Relaxed structures from a DFT study of the Zr vacancy on Al/Zr-terminated L12 Zr3Al(100)

They can include metastable forms and reference structures, such as a clean host or a free molecule. Learned potentials proposed many of the starting structures, and made any amorphous part.

A slab (Al24Zr55), relaxed in r2SCAN with the first 32 atoms held:
79
Lattice="8.7549 -8.7549 0 8.7549 8.7549 0 0 0 24" pbc="T T F"
Zr 6.566 -6.566 6.5
Al 4.377 -4.377 6.5
Al 8.755 -4.377 6.5
Zr 2.189 -2.189 6.5
Zr 6.566 -2.189 6.5
Zr 10.944 -2.189 6.5
Al 0 0 6.5
Al 4.377 0 6.5
Al 8.755 0 6.5
Al 13.132 0 6.5
Zr 2.189 2.189 6.5
Zr 6.566 2.189 6.5
Zr 10.944 2.189 6.5
Al 4.377 4.377 6.5
Al 8.755 4.377 6.5
Zr 6.566 6.566 6.5
Zr 8.755 -6.566 8.689
Zr 6.566 -4.377 8.689
Zr 10.944 -4.377 8.689
Zr 4.377 -2.189 8.689
Zr 8.755 -2.189 8.689
Zr 13.132 -2.189 8.689
Zr 2.189 0 8.689
Zr 6.566 0 8.689
Zr 10.944 0 8.689
Zr 15.321 0 8.689
Zr 4.377 2.189 8.689
Zr 8.755 2.189 8.689
Zr 13.132 2.189 8.689
Zr 6.566 4.377 8.689
Zr 10.944 4.377 8.689
Zr 8.755 6.566 8.689
Zr 6.571 -6.561 10.903
Zr 10.938 -6.561 10.925
Al 4.377 -4.371 10.911
Al 8.755 -4.378 10.924
Zr 6.571 -2.194 10.925
Zr 10.939 -2.194 10.903
Al 0.007 0 10.911
Al 8.748 0 10.911
Al 13.132 0 10.901
Zr 6.571 2.194 10.925
Zr 10.939 2.193 10.903
Al 4.377 4.371 10.911
Al 8.755 4.377 10.924
Zr 6.571 6.561 10.903
Zr 10.938 6.561 10.925
Al 4.378 0 10.983
Zr 8.741 -6.58 13.144
Zr 6.553 -4.391 13.143
Zr 10.957 -4.364 13.144
Zr 4.377 -2.216 13.108
Zr 8.769 -2.175 13.144
Zr 13.132 -2.184 13.138
Zr 2.162 0 13.108
Zr 6.593 0 13.108
Zr 10.949 0 13.138
Zr 15.316 0 13.138
Zr 4.377 2.216 13.108
Zr 8.769 2.175 13.144
Zr 13.132 2.184 13.138
Zr 6.553 4.391 13.143
Zr 10.957 4.364 13.144
Zr 8.741 6.58 13.144
Al 10.915 -6.538 15.076
Al 6.595 -2.217 15.075
Al 6.595 2.217 15.075
Al 10.915 6.538 15.075
Al 10.948 -2.185 15.186
Al 15.317 -2.185 15.186
Al 10.948 2.185 15.186
Al 15.317 2.185 15.186
Zr 8.754 -4.378 15.355
Zr 13.133 -4.292 15.357
Zr 8.84 0 15.357
Zr 13.133 0 15.364
Zr 17.425 0 15.357
Zr 13.132 4.292 15.357
Zr 8.755 4.378 15.355

A slab (Al24Zr55), relaxed in r2SCAN with the first 32 atoms held:
79
Lattice="8.7549 -8.7549 0 8.7549 8.7549 0 0 0 24" pbc="T T F"
Zr 6.566 -6.566 6.5
Al 4.377 -4.377 6.5
Al 8.755 -4.377 6.5
Zr 2.189 -2.189 6.5
Zr 6.566 -2.189 6.5
Zr 10.944 -2.189 6.5
Al 0 0 6.5
Al 4.377 0 6.5
Al 8.755 0 6.5
Al 13.132 0 6.5
Zr 2.189 2.189 6.5
Zr 6.566 2.189 6.5
Zr 10.944 2.189 6.5
Al 4.377 4.377 6.5
Al 8.755 4.377 6.5
Zr 6.566 6.566 6.5
Zr 8.755 -6.566 8.689
Zr 6.566 -4.377 8.689
Zr 10.944 -4.377 8.689
Zr 4.377 -2.189 8.689
Zr 8.755 -2.189 8.689
Zr 13.132 -2.189 8.689
Zr 2.189 0 8.689
Zr 6.566 0 8.689
Zr 10.944 0 8.689
Zr 15.321 0 8.689
Zr 4.377 2.189 8.689
Zr 8.755 2.189 8.689
Zr 13.132 2.189 8.689
Zr 6.566 4.377 8.689
Zr 10.944 4.377 8.689
Zr 8.755 6.566 8.689
Zr 6.574 -6.57 10.942
Zr 10.931 -6.569 10.907
Al 8.751 -4.383 10.927
Al 13.126 -4.376 10.889
Zr 6.589 -2.197 10.913
Zr 10.932 -2.189 10.903
Zr 15.323 -2.184 10.895
Al 4.373 -0.007 10.901
Al 8.768 -0.003 10.9
Al 13.134 0.008 10.912
Al 17.505 -0.002 10.93
Zr 6.569 2.19 10.892
Zr 10.95 2.187 10.91
Al 8.757 4.378 10.911
Zr 10.926 6.57 10.943
Al 4.385 -4.381 10.961
Zr 6.589 -4.366 13.148
Zr 4.384 -2.164 13.094
Zr 13.117 -2.19 13.124
Zr 2.176 -0.003 13.146
Zr 6.613 0.008 13.059
Zr 10.953 0.011 13.147
Zr 4.371 2.219 13.078
Zr 8.732 2.179 13.132
Zr 13.137 2.162 13.123
Zr 6.532 4.375 13.128
Zr 10.922 4.359 13.093
Zr 8.747 6.539 13.141
Zr 8.768 -6.57 13.189
Zr 10.945 -4.384 13.153
Zr 8.773 -2.197 13.152
Zr 15.309 -0.026 13.151
Al 4.447 0.051 15.039
Al 6.568 -2.135 15.053
Al 2.235 2.148 15.122
Al 15.34 2.149 15.104
Al 6.523 2.153 15.086
Al 10.917 2.234 15.112
Zr 2.326 -2.281 15.244
Al 10.944 -2.181 15.202
Al 6.554 6.548 15.179
Zr 8.63 4.322 15.339
Zr 8.847 -4.367 15.383
Zr 13.127 -4.29 15.364
Zr 13.125 -0.104 15.357
Zr 8.817 0.018 15.358
Zr 8.715 8.673 15.371

A slab (Al24Zr55), relaxed in r2SCAN with the first 32 atoms held:
79
Lattice="8.7549 -8.7549 0 8.7549 8.7549 0 0 0 24" pbc="T T F"
Zr 6.566 -6.566 6.5
Al 4.377 -4.377 6.5
Al 8.755 -4.377 6.5
Zr 2.189 -2.189 6.5
Zr 6.566 -2.189 6.5
Zr 10.944 -2.189 6.5
Al 0 0 6.5
Al 4.377 0 6.5
Al 8.755 0 6.5
Al 13.132 0 6.5
Zr 2.189 2.189 6.5
Zr 6.566 2.189 6.5
Zr 10.944 2.189 6.5
Al 4.377 4.377 6.5
Al 8.755 4.377 6.5
Zr 6.566 6.566 6.5
Zr 8.755 -6.566 8.689
Zr 6.566 -4.377 8.689
Zr 10.944 -4.377 8.689
Zr 4.377 -2.189 8.689
Zr 8.755 -2.189 8.689
Zr 13.132 -2.189 8.689
Zr 2.189 0 8.689
Zr 6.566 0 8.689
Zr 10.944 0 8.689
Zr 15.321 0 8.689
Zr 4.377 2.189 8.689
Zr 8.755 2.189 8.689
Zr 13.132 2.189 8.689
Zr 6.566 4.377 8.689
Zr 10.944 4.377 8.689
Zr 8.755 6.566 8.689
Zr 6.571 -6.542 10.91
Al 4.387 -4.36 10.939
Al 8.75 -4.37 10.918
Al 13.131 -4.371 10.878
Zr 6.571 -2.189 10.936
Zr 10.915 -2.189 10.899
Al 4.387 -0.017 10.939
Al 8.75 -0.007 10.918
Al 13.131 -0.006 10.878
Zr 2.182 2.18 10.894
Zr 6.571 2.164 10.91
Zr 10.937 2.197 10.894
Al 8.754 4.381 10.915
Zr 6.571 6.566 10.897
Al 8.754 8.752 10.915
Zr 2.198 -2.189 10.968
Zr 13.128 2.141 13.03
Zr 4.373 2.237 13.03
Zr 8.752 -6.554 13.143
Zr 6.595 -4.359 13.124
Zr 10.956 -4.388 13.113
Zr 8.783 -2.189 13.138
Zr 13.124 -2.189 13.124
Zr 2.175 -0.016 13.12
Zr 6.595 -0.019 13.124
Zr 10.956 0.011 13.113
Zr 15.295 0.004 13.136
Zr 8.752 2.177 13.143
Zr 6.54 4.374 13.136
Zr 10.93 4.394 13.12
Zr 8.724 6.566 13.148
Zr 4.423 -2.189 13.298
Al 4.349 0.223 15.09
Al 2.215 2.139 15.107
Al 6.519 2.149 15.101
Al 10.97 2.238 15.107
Al 15.274 2.229 15.101
Al 13.104 4.155 15.09
Al 10.92 -2.189 15.165
Al 15.306 -2.189 15.172
Zr 13.112 -4.331 15.339
Zr 2.264 -2.188 15.316
Zr 13.112 -0.046 15.339
Zr 8.958 -4.49 15.363
Zr 17.401 0.044 15.368
Zr 8.958 0.113 15.363
Zr 8.647 4.334 15.368

A slab (Al24Zr55), relaxed in r2SCAN with the first 32 atoms held:
79
Lattice="8.7549 -8.7549 0 8.7549 8.7549 0 0 0 24" pbc="T T F"
Zr 6.566 -6.566 6.5
Al 4.377 -4.377 6.5
Al 8.755 -4.377 6.5
Zr 2.189 -2.189 6.5
Zr 6.566 -2.189 6.5
Zr 10.944 -2.189 6.5
Al 0 0 6.5
Al 4.377 0 6.5
Al 8.755 0 6.5
Al 13.132 0 6.5
Zr 2.189 2.189 6.5
Zr 6.566 2.189 6.5
Zr 10.944 2.189 6.5
Al 4.377 4.377 6.5
Al 8.755 4.377 6.5
Zr 6.566 6.566 6.5
Zr 8.755 -6.566 8.689
Zr 6.566 -4.377 8.689
Zr 10.944 -4.377 8.689
Zr 4.377 -2.189 8.689
Zr 8.755 -2.189 8.689
Zr 13.132 -2.189 8.689
Zr 2.189 0 8.689
Zr 6.566 0 8.689
Zr 10.944 0 8.689
Zr 15.321 0 8.689
Zr 4.377 2.189 8.689
Zr 8.755 2.189 8.689
Zr 13.132 2.189 8.689
Zr 6.566 4.377 8.689
Zr 10.944 4.377 8.689
Zr 8.755 6.566 8.689
Zr 6.577 -6.556 10.9
Al 4.368 -4.367 10.927
Al 8.756 -4.378 10.919
Al 13.13 -4.374 10.899
Zr 6.551 -2.192 10.922
Zr 10.941 -2.19 10.909
Al 0.01 -0.01 10.927
Al 4.367 -0.012 10.918
Al 8.758 -0.001 10.899
Al 13.132 0.001 10.901
Zr 2.186 2.172 10.923
Zr 6.568 2.191 10.898
Zr 10.945 2.212 10.91
Al 8.763 4.386 10.927
Zr 6.588 6.567 10.91
Zr 10.941 6.564 10.925
Zr 8.761 -6.577 13.145
Zr 6.556 -4.371 13.144
Zr 13.136 -2.182 13.143
Zr 6.595 -0.01 13.075
Zr 10.948 0.005 13.143
Zr 15.322 0.002 13.114
Zr 4.368 2.215 13.076
Zr 8.748 2.177 13.123
Zr 13.134 2.189 13.115
Zr 6.552 4.373 13.123
Zr 10.953 -4.368 13.16
Zr 4.357 -2.203 13.157
Zr 8.763 -2.18 13.159
Zr 2.174 -0.023 13.158
Zr 10.943 4.376 13.159
Zr 8.753 6.567 13.158
Al 6.554 -2.173 15.101
Al 4.482 0.1 15.06
Al 2.206 2.176 15.098
Al 6.547 2.171 15.077
Al 10.956 -2.175 15.177
Al 10.942 2.223 15.162
Al 15.311 2.179 15.172
Al 6.599 6.566 15.162
Zr 13.148 -4.318 15.347
Zr 8.809 0.015 15.346
Zr 13.152 0.02 15.339
Zr 8.745 -4.385 15.372
Zr 17.334 0.083 15.355
Zr 8.616 4.241 15.35
Zr 13.217 4.204 15.355
